Relaxed structures: Cr3Si on CdS(000-1)

The contact is strained to fit the semiconductor's face, in one or more orientations, and the learned potential PET-MAD chose the terminations. DFT then relaxed each cell, with the semiconductor's middle held.

A periodic cell with two interfaces (Cd48Cr90S56Si29), relaxed in r2SCAN:
223
Lattice="8.3407 7.2232 0 -10.4259 3.6116 0 0.2853 -2.8979 38.1171" pbc="T T T"
Cd -2.085 1.204 1.277
Cd -8.341 4.816 1.277
Cd -4.17 4.816 1.277
Cd 0 4.816 1.277
Cd 4.17 4.816 1.277
Cd -2.085 8.427 1.277
Cd 2.085 8.427 1.277
S 0 0 2.111
S -6.255 3.612 2.111
S -2.085 3.612 2.111
S 2.085 3.612 2.111
S -4.17 7.223 2.111
S 0 7.223 2.111
S 4.17 7.223 2.111
Cd 0 0 4.666
Cd -6.255 3.612 4.666
Cd -2.085 3.612 4.666
Cd 2.085 3.612 4.666
Cd -4.17 7.223 4.666
Cd 0 7.223 4.666
Cd 4.17 7.223 4.666
S -2.085 1.204 5.5
S -8.341 4.815 5.5
S -4.17 4.816 5.5
S 0 4.816 5.5
S 4.17 4.816 5.5
S -2.085 8.427 5.5
S 2.085 8.427 5.5
Cd 0.015 4.915 7.973
Cd 4.159 4.921 8.04
Cd -1.927 8.322 8.031
Cd -2.155 1.194 8.081
Cd 2.072 1.251 8.066
Cd -4.166 4.809 8.106
Cd 2.075 8.301 8.063
S -0.022 -0.051 8.821
S -2.024 3.639 8.849
S -4.163 7.267 8.794
S -6.303 3.556 8.896
S 2.077 3.684 8.853
S 0.054 7.169 9.022
S 4.175 7.232 9.115
Cd 1.844 4.88 11.098
Cd -0.461 -0.592 11.204
Cd -7.248 3.165 11.163
Cd -1.139 4.007 11.19
Cd -4.186 7.634 11.25
Cd 3.9 6.804 11.805
S -2.664 2.092 12.209
S 3.832 3.251 12.218
S -0.311 8.317 12.177
S 1.313 1.022 12.329
S -2.859 5.707 12.38
Si 0.327 4.643 13.288
Si 6.513 5.836 13.252
S -5.88 3.453 13.387
Cr -0.979 2.512 13.82
Cr 2.803 4.671 13.75
Cr -0.998 6.852 13.821
Cr -1.378 9.533 13.81
Cr -3.054 0.73 13.946
Cr 3.18 1.937 13.902
Cr -3.445 3.479 13.866
Cr 5.304 3.701 13.903
Cr 1.147 8.536 13.936
Si 3.057 7.039 14.54
Si 0.972 1.038 14.602
Si -3.165 5.862 14.605
Cr -1.356 0.161 15.121
Cr -4.872 2.278 15.13
Cr 1.39 3.492 15.102
Cr -1.243 4.246 15.134
Cr 4.985 5.456 15.117
Cr 0.729 6.193 15.09
Cr -2.781 8.336 15.1
Cr -7.493 3.05 15.152
Cr -5.508 4.967 15.156
Si -2.499 2.244 15.793
Si 3.753 3.43 15.781
Si -0.417 8.257 15.781
Cr 0.491 -0.472 16.45
Cr -0.06 2.239 16.444
Cr 2.572 5.543 16.428
Cr -3.733 0.141 16.454
Cr -6.306 1.01 16.471
Cr 2.539 1.335 16.471
Cr -3.683 4.355 16.467
Cr -1.619 6.155 16.45
Cr -4.229 7.044 16.455
Si 0.31 4.654 17.038
Si 6.54 5.854 17.042
Si -5.953 3.433 17.066
Cr -1.439 1.036 17.703
Cr -4.054 1.923 17.711
Cr -8.226 2.537 17.708
Cr 2.203 3.126 17.709
Cr -1.966 3.747 17.709
Cr 4.281 4.943 17.703
Cr -5.608 5.851 17.71
Cr 0.646 7.057 17.703
Cr -1.972 7.947 17.702
Si 0.983 1.026 18.376
Si -3.184 5.851 18.38
Si 3.075 7.045 18.377
Cr -0.231 -1.071 18.998
Cr -2.836 -0.173 19.003
Cr -6.475 1.932 19.014
Cr -0.212 3.135 18.996
Cr -4.398 3.752 19.009
Cr 6.031 4.343 19
Cr -7.013 4.637 19.007
Cr 1.855 4.956 18.997
Cr -0.76 5.841 18.999
Si -2.487 2.235 19.653
Si 3.765 3.441 19.654
Si -0.405 8.255 19.653
Cr -0.574 0.722 20.297
Cr -4.758 1.338 20.302
Cr 1.499 2.54 20.298
Cr -8.384 3.443 20.306
Cr -2.129 4.646 20.297
Cr -4.751 5.536 20.307
Cr 4.123 5.854 20.299
Cr 1.509 6.742 20.298
Cr -2.673 7.357 20.293
Si -5.962 3.44 20.928
Si 0.293 4.643 20.918
Si 6.548 5.847 20.916
Cr -2.999 0.725 21.605
Cr -7.173 1.341 21.6
Cr 3.255 1.924 21.6
Cr -9.797 2.234 21.605
Cr -0.923 2.534 21.595
Cr -3.542 3.438 21.601
Cr 5.33 3.754 21.6
Cr 2.725 4.649 21.595
Cr -0.928 6.75 21.594
Si 0.99 1.016 22.247
Si -3.199 5.859 22.244
Si 3.086 7.061 22.251
Cr -1.293 0.108 22.843
Cr 1.355 3.444 22.823
Cr -1.274 4.322 22.826
Cr 5.008 5.545 22.844
Cr 0.802 6.158 22.824
Cr -4.926 2.252 22.853
Cr -7.512 3.136 22.853
Cr -5.448 4.93 22.859
Cr -2.852 8.281 22.85
Si -2.501 2.242 23.529
Si 3.765 3.417 23.528
Si -0.387 8.255 23.523
Cr -0.111 2.168 24.148
Cr -1.645 6.22 24.139
Cr 0.543 -0.498 24.21
Cr -3.727 0.208 24.216
Cr -6.361 0.969 24.209
Cr 2.513 1.398 24.207
Cr 6.143 3.389 24.216
Cr -3.604 4.334 24.195
Cr 2.636 5.535 24.159
Si 0.299 4.641 24.602
Si -5.959 3.438 24.733
Si 6.541 5.854 24.793
Cr -1.998 7.924 25.35
Cr -1.419 1.028 25.369
Cr -8.215 2.489 25.44
Cr 4.29 4.932 25.359
Cr -4.01 2.003 25.461
Cr 4.692 2.2 25.485
Cr 2.163 3.253 25.474
Cr -1.846 3.716 25.462
Cr 0.565 6.967 25.46
S 1.008 1.032 25.991
S -3.182 5.855 25.961
S 3.064 7.07 25.985
S 0.29 4.651 26.79
S -5.861 3.727 27.042
S -0.522 8.215 27.038
S -2.415 2.183 27.079
S 3.781 3.551 27.065
Cd 2.602 0.728 28.89
Cd -3.981 4.221 28.975
Cd -1.729 0.799 29.219
Cd 0.225 4.258 29.338
Cd -1.737 7.891 29.307
Cd 4.478 4.329 29.411
Cd -6.022 0.742 29.518
S 0.461 1.835 29.985
S -1.912 5.461 30.005
S 6.591 5.581 29.981
S -3.89 1.889 30.103
S 4.531 1.906 30.123
S -8.051 2.04 30.113
S 2.328 5.535 30.066
Cd -1.8 -1.694 32.617
Cd -8.055 1.918 32.617
Cd -3.885 1.918 32.617
Cd 0.285 1.918 32.617
Cd 4.456 1.918 32.617
Cd -1.8 5.529 32.617
Cd 2.371 5.529 32.617
S -5.97 0.714 33.451
S -1.8 0.714 33.451
S 2.371 0.714 33.451
S -3.885 4.325 33.451
S 0.285 4.325 33.451
S 4.456 4.325 33.451
S -1.8 7.937 33.451
Cd -5.97 0.714 36.006
Cd -1.8 0.714 36.006
Cd 2.371 0.714 36.006
Cd -3.885 4.325 36.006
Cd 0.285 4.325 36.006
Cd 4.456 4.325 36.006
Cd -1.8 7.937 36.006
S -1.8 -1.694 36.84
S -8.055 1.918 36.84
S -3.885 1.918 36.84
S 0.285 1.918 36.84
S 4.456 1.918 36.84
S -1.8 5.529 36.84
S 2.371 5.529 36.84
